Relaxed structures: amorphous SiO2/HfO2 with an oxide layer of 50% Tb and 50% Tl

Each slab has the added oxide between SiO2 below and HfO2 above. Learned potentials melted, quenched and relaxed it. DFT then relaxed only its middle, for up to 12 steps.

A slab (Hf24O104Si24Tb4Tl4), relaxed in r2SCAN:
160
Lattice="10.5 0 0 0 10.5 0 0 0 29" pbc="T T F"
O 3.533 9.895 5.141
O 1.272 0.677 5.23
O 3.287 2.171 5.197
O 3.229 7.18 5.49
O 9.991 2.781 5.584
Si 2.821 0.724 5.744
O 2.45 4.68 5.707
O 9.232 0.253 5.933
O 5.011 3.895 5.884
Si 0.002 1.269 5.991
O 7.404 2.807 6.04
Si 3.462 3.5 6.104
Si 3.416 8.642 6.171
Si 2.376 6.126 6.402
Si 8.826 3.444 6.511
O 8.62 5.064 6.61
O 0.836 6.633 6.564
Si 6.089 3.212 6.888
O 1.993 8.897 6.967
O 4.726 8.61 7.104
O 7.237 9.408 7.058
Si 8.752 9.887 7.232
O 6.768 6.92 7.304
O 3.221 0.674 7.35
O 9.786 8.64 7.405
Si 0.744 7.982 7.494
O 0.48 1.343 7.55
O 5.498 1.942 7.71
O 3.233 3.182 7.703
Si 7.53 5.58 7.726
Si 6.188 8.374 7.722
O 6.457 4.384 7.939
O 3.021 6.167 7.916
O 9.069 2.975 8.053
Si 3.953 1.817 8.252
O 8.807 0.345 8.552
Si 9.789 1.639 8.611
O 1.043 7.536 9.019
O 8.117 5.813 9.23
O 5.985 8.669 9.294
Si 2.385 6.657 9.368
O 4.007 1.374 9.754
O 3.505 7.681 9.903
O 0.042 1.847 10.047
Si 5.038 7.858 10.34
O 5.754 6.419 10.44
O 1.916 5.667 10.54
Si 7.341 6.07 10.638
Tl 0.976 9.528 11.098
O 8.098 7.374 11.245
Si 4.042 1.924 11.272
O 4.974 3.238 11.372
O 2.464 2.18 11.51
Si 0.811 2.288 11.466
O 7.246 4.75 11.576
O 0.45 3.848 11.713
O 4.922 8.67 11.713
Si 1.29 5.218 12.017
O 7.196 9.81 12.002
O 4.755 0.743 12.131
Si 6.02 4.013 12.37
Si 8.169 8.543 12.378
Si 5.633 9.919 12.485
O 0.379 1.21 12.568
O 9.689 8.999 12.746
O 0.394 6.331 12.785
O 2.562 4.809 12.906
O 5.167 5.08 13.232
O 6.674 2.886 13.319
O 7.757 7.832 13.783
Tl 2.947 8.968 13.9
Si 3.75 4.69 14.002
O 5.481 9.626 14.048
O 9.2 2.796 14.227
Hf 9.805 7.196 14.322
Tb 9.953 0.574 14.412
O 7.768 0.726 14.421
Si 7.638 2.346 14.474
O 3.918 3.228 14.611
O 9.095 5.576 15.143
O 3.472 5.862 15.083
Tl 2.707 1.514 15.345
Hf 7.1 9.299 15.345
O 9.204 9.148 15.545
O 0.757 7.603 15.62
O 7.392 2.892 15.992
Hf 9.573 3.824 15.981
O 3.332 8.586 16.136
O 0.053 1.904 16.297
Hf 2.494 6.879 16.448
O 6.44 7.848 16.43
Tl 6.054 5.477 16.46
O 0.74 4.827 16.662
O 6.319 10.467 16.758
Tb 5.709 1.933 17.482
Tb 10.236 8.759 17.567
Tb 4.985 8.874 17.714
O 4.166 3.462 17.79
O 3.981 0.403 17.907
O 3.9 6.796 17.956
O 9.03 0.136 18.057
O 9.315 3.681 18.075
O 9.125 6.91 18.112
Hf 0.067 1.534 18.304
O 1.332 7.241 18.291
Hf 0.152 5.494 18.442
O 1.16 10.32 18.415
O 1.792 2.178 19.131
O 7.063 1.911 19.23
O 6.869 8.796 19.311
O 7.09 5.293 19.369
Hf 2.881 0.319 19.474
Hf 3.3 3.582 19.469
O 1.814 5.063 19.458
Hf 2.944 6.84 19.662
Hf 7.967 7.094 19.724
Hf 8.002 10.475 19.707
Hf 8.068 3.627 19.758
O 3.654 8.847 19.857
O 4.213 1.826 20.084
O 9.495 1.813 20.058
O 4.248 5.346 20.105
O 9.505 5.294 20.128
O 9.337 8.835 20.051
O 0.821 0.068 21.646
O 6.069 0.077 21.631
O 0.823 3.569 21.648
O 6.07 3.575 21.632
O 0.822 7.071 21.649
O 6.071 7.076 21.628
O 3.542 0.071 21.827
O 8.794 0.081 21.838
O 3.545 3.575 21.83
O 8.796 3.577 21.837
O 3.542 7.074 21.826
O 8.798 7.079 21.837
Hf 4.662 1.824 22.113
Hf 9.913 1.827 22.133
Hf 4.661 5.326 22.113
Hf 9.913 5.327 22.133
Hf 4.661 8.824 22.11
Hf 9.912 8.83 22.131
Hf 2.08 0.07 23.226
Hf 7.321 0.08 23.22
Hf 2.082 3.571 23.227
Hf 7.323 3.578 23.22
Hf 2.081 7.072 23.227
Hf 7.323 7.079 23.217
O 0.79 1.821 23.601
O 3.232 1.821 23.645
O 6.031 1.831 23.588
O 0.785 5.32 23.606
O 3.228 5.325 23.645
O 6.03 5.332 23.587
O 8.47 5.329 23.65
O 0.786 8.828 23.605
O 3.229 8.819 23.645
O 6.03 8.829 23.584
O 8.473 1.831 23.655
O 8.47 8.83 23.651

A slab (Hf24O104Si24Tb4Tl4), relaxed in r2SCAN:
160
Lattice="10.5 0 0 0 10.5 0 0 0 29" pbc="T T F"
O 6.418 1.572 5.185
O 6.151 4.342 5.211
O 4.098 6.416 5.186
O 1.29 6.825 5.23
O 9.166 7.465 5.33
O 8.534 3.008 5.358
O 7.341 9.453 5.492
O 0.769 2.7 5.757
Si 6.956 3.012 5.754
O 10.021 4.987 5.82
Si 5.498 5.743 5.818
O 6.619 6.899 5.762
O 4.811 10.078 5.75
Si 6.309 0.128 5.944
Si 2.75 7.057 5.925
Si 10.364 6.546 5.96
Si 7.791 7.989 6.045
O 2.642 0.963 6.215
Si 9.867 3.431 6.165
O 2.774 8.665 6.156
Si 3.431 10.082 6.579
Si 2.055 2.389 6.713
O 3.116 3.634 6.734
O 5.06 5.32 7.325
O 2.64 6.227 7.319
O 6.863 2.955 7.388
O 6.517 0.387 7.529
O 10.346 6.828 7.571
O 9.66 3.035 7.74
Si 3.524 4.917 7.678
O 8.091 8.083 7.653
O 3.594 10.123 8.185
O 1.585 2.335 8.271
Si 6.589 1.735 8.415
Si 9.029 7.041 8.492
O 8.13 5.674 8.666
Si 0.273 3.051 8.928
O 5.151 1.853 9.133
O 3.647 4.499 9.273
O 0.514 4.585 9.426
O 7.779 1.769 9.478
Si 2.856 9.871 9.681
O 6.318 4.194 9.977
O 9.737 7.077 9.965
O 1.271 10.334 9.964
Si 7.585 5.212 10.132
O 2.958 8.344 10.107
O 10.419 2.103 10.158
Si 4.752 4.175 10.434
Si 10.305 5.582 10.548
O 3.69 0.332 10.719
Si 4.915 1.343 10.664
O 9.081 10.406 10.673
Si 0.11 0.623 10.782
Si 7.867 1.033 10.91
O 8.927 4.755 10.929
O 6.938 6.405 11.041
O 6.291 0.625 11.191
O 4.534 2.812 11.339
O 4.556 5.45 11.494
O 0.847 5.961 11.676
Tb 2.757 6.934 11.669
O 8.393 1.915 12.127
Si 5.98 5.989 12.304
O 0.293 0.871 12.386
Tl 8.584 8.381 12.759
O 5.64 7.388 12.99
O 6.455 4.812 13.224
Si 9.418 1.314 13.277
O 3.178 7.899 13.508
O 8.872 10.448 13.957
Si 4.656 8.052 14.158
O 5.181 9.571 14.202
O 6.646 1.453 14.391
O 9.551 2.372 14.473
Tb 5.33 3.311 14.479
Tl 0.824 8.869 14.729
Si 5.519 0.45 15.007
O 4.207 1.393 15.044
O 3.516 4.506 15.038
Tl 1.875 2.256 15.239
O 4.807 7.209 15.529
Tl 8.199 5.239 15.64
Tb 8.464 1.109 15.942
O 0.107 0.177 16.309
O 6.416 3.708 16.271
Hf 3.408 5.931 16.316
O 1.881 7.177 16.271
O 6.272 10.486 16.379
O 2.146 4.998 17.906
O 7.332 1.752 18.024
O 4.649 5.582 17.973
O 1.946 1.944 18.098
O 9.883 2 18.103
O 9.938 5.102 18.108
O 7.211 5.441 18.144
Tb 0.702 6.936 18.105
O 7.334 8.73 18.136
Hf 0.578 0.275 18.211
O 4.807 1.804 18.185
O 4.774 8.774 18.227
O 10.172 8.886 18.246
Hf 6.149 3.487 18.253
Hf 6.059 0.004 18.403
Hf 0.789 3.563 18.607
Hf 6.124 7.125 18.579
O 2.307 10.29 19.251
O 2.364 7.13 19.513
Hf 3.408 1.798 19.582
Hf 3.41 5.28 19.642
Hf 8.593 1.815 19.707
Hf 8.629 5.339 19.69
Hf 3.497 8.783 19.74
Hf 8.729 8.794 19.672
O 7.499 3.558 19.811
O 7.503 0.047 19.88
O 2.238 3.582 20.032
O 4.769 3.657 19.966
O 7.499 7.09 20.042
O 4.73 0.095 20.141
O 10.042 0.194 20.084
O 9.988 7.002 20.124
O 10.018 3.56 20.198
O 4.822 6.995 20.174
O 3.621 1.824 21.797
O 8.871 1.823 21.8
O 3.621 5.326 21.797
O 8.871 5.324 21.799
O 3.622 8.823 21.797
O 8.871 8.822 21.799
O 0.898 1.821 21.999
O 6.15 1.823 21.995
O 0.899 5.32 21.998
O 6.15 5.322 21.994
O 0.9 8.821 21.996
O 6.149 8.823 21.994
Hf 5.038 0.074 22.281
Hf 10.288 0.069 22.284
Hf 5.038 3.573 22.28
Hf 10.287 3.57 22.285
Hf 5.037 7.073 22.279
Hf 10.287 7.07 22.285
Hf 2.374 1.82 23.384
Hf 7.624 1.821 23.385
Hf 2.375 5.32 23.384
Hf 7.624 5.322 23.385
Hf 2.376 8.819 23.383
Hf 7.623 8.822 23.384
O 1.229 0.069 23.81
O 3.671 0.072 23.754
O 6.479 0.073 23.806
O 8.92 0.071 23.757
O 1.229 3.571 23.812
O 3.67 3.572 23.753
O 6.479 3.574 23.808
O 8.919 3.573 23.758
O 1.231 7.07 23.809
O 3.671 7.073 23.756
O 6.479 7.073 23.806
O 8.92 7.073 23.759

A slab (Hf24O104Si24Tb4Tl4), relaxed in r2SCAN:
160
Lattice="10.5 0 0 0 10.5 0 0 0 29" pbc="T T F"
O 2.559 4.74 5.149
O 5.259 4.156 5.219
O 4.433 6.752 5.163
O 10.474 4.151 5.486
Si 4.066 5.213 5.597
O 2.59 8.597 5.596
O 5.955 1.586 5.704
O 5.133 9.379 5.659
O 7.864 3.404 5.897
O 10.284 9.016 5.874
Si 4.122 8.143 6.002
Si 6.244 3.152 6.083
Si 1.242 4.993 6.101
O 0.971 6.608 6.132
O 7.634 10.082 6.16
Si 6.064 0.06 6.317
Si 1.165 8.214 6.304
Si 9.262 3.897 6.561
Si 8.955 9.348 6.8
O 3.843 5.244 7.196
O 9.126 5.378 7.203
O 8.441 7.936 7.373
O 5.896 3.523 7.629
O 4.256 7.725 7.6
O 1.379 4.453 7.653
O 5.434 0.229 7.817
O 9.848 2.943 7.776
O 1.408 8.662 7.837
O 6.817 6.023 7.977
O 9.446 10.3 8.014
Si 8.358 6.497 8.053
Si 3.867 6.323 8.39
Si 6.134 4.733 8.691
Si 0.545 3.571 8.75
O 8.229 1.905 9.17
O 1.29 2.164 9.2
Si 5.796 0.153 9.445
Si 8.795 0.398 9.355
O 4.851 5.496 9.388
O 2.714 7.014 9.378
Si 1.697 8.353 9.373
O 8.734 6.669 9.592
O 7.371 10.09 9.613
O 2.003 9.886 9.941
O 5.777 1.72 9.966
O 6.944 4.062 9.96
O 0.086 4.424 10.014
Si 1.179 0.851 10.227
O 0.438 7.878 10.242
Si 7.184 2.465 10.258
O 10.08 0.467 10.366
O 4.849 9.869 10.467
Si 9.51 7.395 10.838
Tl 3.577 3.515 11.315
Tl 6.249 7.718 11.306
O 1.942 1.355 11.529
Si 10.435 4.708 11.607
O 7.796 1.917 11.667
O 8.665 8.435 11.67
O 9.793 6.155 11.853
Tb 3.573 0.128 12.292
O 9.486 3.653 12.336
O 1.383 4.691 12.289
O 4.65 1.848 12.781
Si 8.817 2.304 12.916
O 10.022 1.332 13.481
O 5.108 6.754 13.822
Si 1.451 4.584 13.953
O 7.801 2.491 14.114
O 2.969 5.106 14.15
Tl 9.564 8.05 14.091
O 4.971 9.935 14.105
O 1.97 0.337 14.176
O 1.466 2.986 14.208
Tb 5.889 1.484 14.387
Si 0.844 1.517 14.47
O 0.325 5.415 14.678
Si 4.28 5.737 14.772
O 5.224 4.464 15.203
Hf 5.33 8.294 15.193
Tl 8.613 4.8 15.49
O 7.133 8.135 15.78
O 3.962 6.76 16.003
O 0.657 1.42 16.101
O 4.207 2.115 16.129
Tb 2.771 0.058 16.233
O 6.702 2.684 16.42
Si 5.239 3.378 16.395
O 4.425 9.12 16.795
O 4.948 3.997 17.84
O 1.923 8.855 17.804
O 9.177 3.443 17.881
Tb 7.57 7.526 17.877
O 9.336 6.171 18.006
Hf 3.704 7.486 18.048
O 9.4 8.8 17.977
O 2.284 0.955 18.14
O 9.071 0.956 18.065
O 2.089 3.442 18.075
O 2.036 6.278 18.1
O 5.544 6.618 18.145
Hf 0.351 2.25 18.198
O 5.566 1.238 18.318
Hf 7.495 2.199 18.282
Hf 0.384 7.536 18.488
Hf 3.766 2.375 18.616
O 7.194 9.132 19.331
O 7.195 3.795 19.452
Hf 9.081 4.857 19.524
O 3.96 9.026 19.468
Hf 9.118 10.093 19.539
Hf 2.053 4.866 19.601
Hf 5.564 5.166 19.583
Hf 2.11 10.065 19.623
Hf 5.597 10.262 19.671
O 0.296 3.71 19.76
O 0.386 0.986 19.904
O 3.832 3.77 20.018
O 7.386 6.23 20.026
O 3.788 6.321 19.99
O 0.423 8.93 19.977
O 3.782 0.993 20.147
O 7.425 1.04 20.08
O 0.342 6.236 20.087
O 2.096 5.119 21.714
O 5.598 5.119 21.715
O 9.099 5.119 21.713
O 2.098 10.368 21.716
O 5.596 10.368 21.716
O 9.099 10.368 21.716
O 2.098 2.393 21.908
O 5.598 2.394 21.91
O 9.095 2.394 21.908
O 2.097 7.645 21.906
O 5.597 7.645 21.909
O 9.097 7.645 21.908
Hf 0.346 1.279 22.198
Hf 3.847 1.279 22.199
Hf 7.346 1.28 22.199
Hf 0.346 6.529 22.196
Hf 3.846 6.53 22.197
Hf 7.346 6.53 22.197
Hf 2.098 3.865 23.297
Hf 5.598 3.866 23.297
Hf 9.097 3.866 23.297
Hf 2.097 9.115 23.298
Hf 5.598 9.116 23.299
Hf 9.098 9.115 23.299
O 0.346 2.718 23.72
O 3.847 2.718 23.723
O 7.346 2.717 23.726
O 0.346 5.16 23.671
O 3.846 5.159 23.671
O 7.349 5.159 23.67
O 0.347 7.967 23.722
O 3.846 7.967 23.723
O 7.348 7.967 23.724
O 0.348 10.41 23.673
O 3.847 10.409 23.674
O 7.347 10.408 23.673

A slab (Hf24O104Si24Tb4Tl4), relaxed in r2SCAN:
160
Lattice="10.5 0 0 0 10.5 0 0 0 29" pbc="T T F"
O 8.712 0.802 5.349
O 3.571 0.845 5.516
O 0.924 1.578 5.463
O 3.072 6.178 5.505
O 9.361 3.34 5.591
O 2.744 3.464 5.604
O 6.132 10.405 5.747
O 8.337 8.736 5.79
Si 9.87 1.815 5.928
O 0.664 5.128 5.912
Si 2.43 1.911 6.033
O 8.807 6.131 6
O 4.128 8.732 5.975
Si 7.721 10.218 6.092
Si 2.249 4.91 6.153
Si 9.651 4.77 6.334
Si 4.583 10.281 6.274
Si 3.612 7.319 6.561
Si 8.448 7.494 6.831
O 4.711 6.505 7.439
O 9.931 1.533 7.532
O 7.008 7.413 7.524
O 2.352 7.602 7.57
O 2.51 1.845 7.66
O 7.852 10.403 7.705
O 2.392 4.998 7.778
O 4.439 0.126 7.877
O 9.295 4.494 7.907
O 9.434 7.773 8.108
O 7.606 2.42 8.201
O 6.715 4.896 8.289
Si 6.062 6.389 8.299
Si 8.604 1.15 8.386
Si 2.115 6.365 8.609
Si 3.667 1.329 8.678
Si 7.96 3.932 8.659
O 4.771 2.489 9.054
O 0.655 6.295 9.273
Si 10.024 7.402 9.513
O 5.754 7.049 9.756
O 9.011 0.874 9.905
O 3.111 6.43 9.853
Tl 6.431 9.642 9.907
O 3.049 0.587 10.007
O 0.141 8.754 10.137
O 8.49 3.927 10.204
O 8.824 6.856 10.442
O 4.011 8.756 10.474
Si 4.695 3.254 10.561
Si 4.334 7.152 10.573
O 5.114 4.792 10.654
O 3.176 3.105 11.184
O 0.656 3.562 11.213
Si 3.294 10.014 11.246
Si 9.567 3.737 11.433
Si 8.877 0.841 11.543
O 5.77 2.59 11.557
Si 0.329 9.058 11.715
O 7.481 0.21 11.935
O 1.912 9.359 11.921
O 9.051 2.355 12.13
Si 2.021 3.759 12.099
Si 8.916 6.654 12.065
O 10.088 10.429 12.132
O 4.423 6.884 12.17
O 9.401 5.092 12.305
O 4.206 0.085 12.418
O 2.267 5.35 12.372
O 10.111 7.768 12.489
Tb 6.215 4.768 12.625
O 7.507 6.693 12.786
Tb 6.014 1.168 13.192
Si 3.418 6.129 13.222
O 1.985 3.075 13.589
O 6.689 3.177 14.012
O 4.429 5.063 13.966
O 2.853 6.989 14.445
O 10.134 3.435 14.665
O 7.546 0.46 14.759
Tl 2.408 9.624 14.845
Si 1.153 3.108 15.026
Tl 9.467 6.322 15.15
Tb 8.275 2.68 15.375
O 10.325 8.559 15.825
O 1.554 1.812 15.906
Hf 8.794 9.899 15.938
O 1.594 4.377 16.044
Tb 3.466 5.502 16.023
O 9.588 1.125 16.206
Tl 5.684 1.221 16.892
O 7.507 3.514 17.344
O 7.355 9.552 17.302
O 4.497 3.733 17.42
O 2.021 6.606 17.52
Hf 0.604 1.163 17.637
O 4.708 6.534 17.615
O 4.576 9.641 17.644
O 1.837 9.969 17.572
O 9.963 6.469 17.685
O 7.217 6.552 17.671
O 10.248 3.128 17.786
Hf 0.685 8.275 17.917
O 9.842 9.922 17.882
Hf 0.724 4.89 17.974
Hf 6.165 4.845 18.089
Hf 6.002 8.224 18.105
O 2.282 1.621 18.791
O 7.5 1.35 19.061
Hf 3.316 10.138 19.076
Hf 3.644 3.034 19.187
Hf 8.665 3.009 19.151
O 2.312 4.681 19.169
Hf 3.34 6.609 19.229
Hf 8.627 6.56 19.261
Hf 8.454 10.147 19.293
O 2.24 8.314 19.384
O 4.647 1.287 19.638
O 9.999 1.279 19.629
O 7.517 4.757 19.572
O 7.431 8.327 19.554
O 4.838 4.829 19.706
O 10.039 4.867 19.676
O 4.761 8.161 19.711
O 10.039 8.152 19.654
O 3.595 3.027 21.32
O 8.85 3.045 21.319
O 3.601 6.516 21.326
O 8.853 6.545 21.318
O 3.595 10.039 21.329
O 8.847 10.034 21.327
O 0.872 3.038 21.521
O 6.124 3.036 21.507
O 0.88 6.539 21.518
O 6.126 6.532 21.509
O 0.873 10.036 21.534
O 6.119 10.037 21.523
Hf 5.003 1.288 21.809
Hf 10.261 1.288 21.812
Hf 5.004 4.783 21.804
Hf 10.26 4.791 21.805
Hf 5.012 8.282 21.807
Hf 10.26 8.286 21.817
Hf 2.344 3.034 22.908
Hf 7.588 3.04 22.9
Hf 2.344 6.53 22.91
Hf 7.594 6.536 22.9
Hf 2.345 10.034 22.917
Hf 7.591 10.038 22.908
O 1.193 1.289 23.342
O 3.634 1.287 23.286
O 6.441 1.293 23.333
O 8.88 1.294 23.274
O 1.191 4.788 23.338
O 3.634 4.774 23.28
O 6.439 4.787 23.329
O 8.881 4.795 23.27
O 1.195 8.28 23.347
O 3.636 8.278 23.274
O 6.445 8.284 23.331
O 8.883 8.287 23.283

A slab (Hf24O104Si24Tb4Tl4), relaxed in r2SCAN:
160
Lattice="10.5 0 0 0 10.5 0 0 0 29" pbc="T T F"
O 4.519 5.859 5.148
O 4.384 8.617 5.25
O 6.736 7.377 5.287
O 4.951 3.143 5.482
O 8.844 5.83 5.625
O 5.227 0.574 5.684
Si 5.155 7.275 5.671
O 8.979 3.137 5.824
O 2.621 10.382 5.937
O 0.638 4.596 6.082
Si 4.517 4.554 6.139
Si 8.043 7.101 6.222
Si 4.161 9.939 6.156
O 8.569 0.456 6.33
Si 9.541 4.578 6.341
O 9.036 8.365 6.284
O 1.422 2.11 6.392
Si 5.426 1.963 6.5
Si 8.461 1.982 6.846
O 3.075 4.313 6.832
Si 1.624 3.633 6.946
Si 1.598 0.597 6.972
O 6.899 2.22 7.065
Si 9.264 9.726 7.12
O 5.689 4.797 7.246
O 0.322 10.137 7.165
O 5.017 7.252 7.297
O 7.51 6.721 7.719
O 4.37 9.854 7.796
O 4.508 1.939 7.853
O 9.303 4.631 7.974
Si 6.006 6.187 8.018
O 9.339 2.092 8.227
O 2.257 0.732 8.451
O 1.1 3.578 8.499
Si 3.866 0.668 8.637
O 8.564 9.489 8.588
Si 10.008 3.449 8.859
O 5.989 6.001 9.609
Tl 6.602 2.708 10.101
O 4.164 0.669 10.219
Si 8.413 9.386 10.178
O 9.653 3.522 10.415
O 6.971 8.701 10.486
O 9.556 8.369 10.737
O 4.017 5.234 10.926
O 8.362 0.298 11.015
O 1.419 4.658 10.954
Si 5.51 5.837 11.153
O 1.775 10.295 11.381
Si 3.247 0.417 11.601
Si 10.432 4.378 11.566
Si 2.649 5.361 11.727
O 9.703 5.826 11.693
O 6.365 4.725 11.957
O 5.463 7.258 11.957
Si 9.454 7.39 12.033
Si 6.666 8.351 12.056
O 2.266 6.818 12.221
O 3.269 1.928 12.315
Si 7.75 0.584 12.548
O 6.882 1.971 12.529
O 7.953 7.521 12.64
O 3.845 9.767 12.574
O 6.734 9.789 12.84
O 10.494 3.683 12.989
Hf 2.007 8.934 12.969
O 2.76 4.463 13.147
O 0.039 7.828 13.132
O 8.905 0.719 13.648
Si 3.192 2.912 13.587
Hf 6.475 3.638 13.705
Tb 1.08 5.928 14.153
O 1.309 10.285 14.205
O 4.647 3.13 14.32
Tb 9.89 2.375 14.724
O 2.173 7.705 14.72
O 2.215 2.488 14.808
O 6.438 5.398 14.858
O 7.831 3.11 15.011
O 5.336 7.974 15.1
O 9.751 5.155 15.232
Tl 9.531 9.091 15.226
O 3.8 10.022 15.483
Si 5.665 6.542 15.722
Hf 2.208 0.585 15.842
Tl 6.13 10.233 15.762
O 4.169 6.037 16.124
Hf 3.444 8.119 16.219
O 1.562 5.091 16.254
O 0.176 0.929 16.35
Tb 3.554 3.927 16.711
Tb 7.729 4.73 16.698
Si 0.011 5.158 16.694
O 6.546 6.678 17.118
O 1.949 9.436 17.182
O 2.894 1.83 17.444
O 9.875 3.795 17.357
O 9.812 6.444 17.403
O 5.803 3.689 17.508
O 4.631 8.667 17.844
Hf 0.042 0.162 18.21
O 2.546 7.047 18.153
O 9.602 8.997 18.417
O 9.327 1.561 18.71
O 2.695 4.144 18.719
O 7.929 4.946 18.955
Hf 5.798 7.376 19.04
Hf 2.65 8.882 19.099
Hf 9.563 7.158 19.289
O 1.742 0.228 19.369
Hf 2.611 2.168 19.432
Hf 9.487 3.463 19.401
Hf 6.045 3.975 19.446
O 4.95 5.652 19.393
Tl 7.014 0.385 19.509
O 0.266 5.353 19.567
Hf 2.184 5.816 19.649
O 7.659 7.739 19.864
O 4.473 2.683 20.039
O 0.997 7.873 19.999
O 0.823 2.796 20.078
O 7.643 2.807 20.121
O 4.235 8.178 20.131
O 2.557 1.363 21.702
O 6.049 1.36 21.703
O 9.544 1.36 21.704
O 2.553 6.619 21.677
O 6.047 6.614 21.681
O 9.545 6.615 21.678
O 2.553 3.889 21.887
O 6.049 3.887 21.897
O 9.55 3.886 21.892
O 2.556 9.146 21.875
O 6.058 9.144 21.878
O 9.553 9.144 21.876
Hf 0.802 2.774 22.184
Hf 4.301 2.771 22.189
Hf 7.798 2.773 22.19
Hf 0.804 8.029 22.155
Hf 4.305 8.027 22.157
Hf 7.804 8.026 22.159
Hf 2.557 0.105 23.279
Hf 6.056 0.105 23.282
Hf 9.554 0.104 23.281
Hf 2.553 5.367 23.266
Hf 6.049 5.367 23.273
Hf 9.551 5.367 23.268
O 0.8 6.659 23.627
O 4.298 6.659 23.634
O 7.798 6.659 23.636
O 0.803 1.4 23.654
O 4.303 1.399 23.663
O 7.798 1.401 23.665
O 0.803 4.219 23.702
O 4.298 4.217 23.709
O 7.801 4.22 23.708
O 0.805 9.457 23.693
O 4.307 9.455 23.693
O 7.808 9.456 23.698

A slab (Hf24O104Si24Tb4Tl4), relaxed in r2SCAN:
160
Lattice="10.5 0 0 0 10.5 0 0 0 29" pbc="T T F"
O 7.79 6.24 5.137
O 10.41 6.859 5.127
O 4.939 6.402 5.189
O 6.233 4.165 5.362
O 9.533 4.225 5.467
O 2.525 7.428 5.512
O 0.733 9.463 5.498
O 2.498 0.951 5.677
Si 6.339 5.727 5.692
Si 9.263 5.832 5.72
O 10.414 1.648 5.784
O 7.831 2.153 5.759
Si 0.988 7.881 5.848
O 5.089 1.95 5.921
Si 1.001 0.464 6.125
Si 6.422 2.822 6.23
Si 9.294 2.764 6.193
Si 3.802 6.824 6.304
Si 3.625 1.691 6.589
O 2.949 3.075 7.075
O 3.467 5.588 7.337
O 6.349 5.993 7.299
O 9.305 6.053 7.344
O 4.55 7.909 7.269
O 0.857 7.606 7.45
O 0.977 0.293 7.731
O 1.061 4.887 7.687
O 3.947 0.714 7.822
O 9.174 3.035 7.817
O 6.599 3.22 7.817
O 7.126 8.416 7.774
Si 2.572 4.368 7.95
Si 5.906 7.375 8.004
Si 0.24 6.236 8.08
O 9.079 9.995 8.462
O 6.504 0.295 8.567
Si 7.905 3.385 8.794
Si 7.565 9.588 8.793
Si 0.065 10.421 8.976
Si 4.936 0.492 9.053
O 2.936 3.947 9.515
O 7.864 4.827 9.543
O 5.574 7.265 9.582
O 0.28 6.369 9.684
O 10.449 1.246 9.879
O 0.876 9.338 9.867
O 4.689 9.651 9.903
O 4.406 1.729 9.971
O 7.927 2.326 10.023
O 7.266 9.091 10.329
Si 3.321 2.771 10.605
Si 5.723 8.559 10.56
Si 7.674 5.37 11.086
O 1.888 2.248 11.258
Si 10.46 6.449 11.285
Si 0.436 1.488 11.392
O 8.831 6.477 11.373
Si 1.224 9.215 11.45
Si 8.087 2.509 11.621
O 6.288 5.892 11.593
O 2.781 9.133 11.823
O 4.272 3.152 11.902
O 0.469 7.88 11.937
O 8.062 4.071 12.048
O 9.588 2.065 12.131
O 5.286 8.543 12.116
O 0.672 0.073 12.168
O 0.557 5.316 12.234
O 6.776 1.788 12.252
O 4.477 0.57 12.664
Si 5.21 2.025 12.746
Si 4.08 9.487 12.747
Tl 4.821 5.57 13.203
Tl 9.091 5.403 14.138
O 5.277 2.686 14.185
Tl 1.734 5.972 14.214
O 3.812 9.031 14.251
O 0.141 3.777 15.462
Tl 8.908 9.914 15.53
Tb 1.844 2.688 16.341
Tb 5.41 2.911 16.287
Tb 3.714 9.088 16.356
O 0.066 1.1 16.542
O 7.209 1.252 16.516
Tb 8.936 2.823 16.455
O 3.547 4.142 16.493
O 7.196 4.334 16.522
O 3.597 0.957 16.553
O 4.233 7.053 16.875
Hf 3.492 5.628 17.954
O 8.953 6.806 18.097
O 1.729 6.867 18.141
O 2.072 9.622 18.125
O 5.259 9.721 18.15
O 1.581 4.298 18.158
O 8.839 9.681 18.164
O 5.346 1.88 18.325
O 9.098 4.254 18.261
Hf 7.338 5.449 18.254
O 1.867 1.721 18.382
O 8.887 1.667 18.418
O 5.373 4.737 18.389
Hf 0.133 0.548 18.54
Hf 7.083 0.631 18.473
Hf 3.63 0.678 18.614
Hf 0.128 5.762 18.671
O 6.871 7.26 19.34
O 3.74 7.27 19.633
Hf 8.786 8.332 19.631
Hf 1.913 8.313 19.696
Hf 5.312 3.287 19.843
Hf 5.317 8.463 19.794
Hf 8.889 3.046 19.918
Hf 1.87 3.178 19.86
O 7.073 2.033 20.03
O 0.075 7.26 20.029
O 0.142 1.98 20.097
O 3.636 2.064 20.115
O 0.156 9.731 20.139
O 3.514 4.561 20.174
O 7.254 4.571 20.152
O 7.121 9.736 20.192
O 0.131 4.549 20.316
O 3.603 9.796 20.255
O 1.869 3.402 21.907
O 5.367 3.4 21.906
O 8.868 3.401 21.908
O 1.866 8.651 21.908
O 5.368 8.651 21.91
O 8.868 8.651 21.91
O 1.869 0.676 22.102
O 5.37 0.675 22.102
O 8.868 0.675 22.107
O 1.871 5.926 22.1
O 5.367 5.926 22.103
O 8.869 5.924 22.106
Hf 0.12 4.812 22.391
Hf 3.619 4.812 22.391
Hf 7.117 4.813 22.391
Hf 0.119 10.062 22.394
Hf 3.618 10.063 22.392
Hf 7.118 10.062 22.396
Hf 1.87 2.148 23.49
Hf 5.369 2.147 23.49
Hf 8.868 2.147 23.491
Hf 1.87 7.396 23.49
Hf 5.368 7.397 23.492
Hf 8.87 7.397 23.492
O 0.119 0.999 23.917
O 3.62 1 23.916
O 7.118 1 23.921
O 0.119 3.438 23.861
O 3.618 3.44 23.863
O 7.114 3.439 23.862
O 0.122 6.247 23.916
O 3.619 6.249 23.919
O 7.117 6.25 23.916
O 0.119 8.687 23.864
O 3.615 8.69 23.862
O 7.118 8.689 23.867
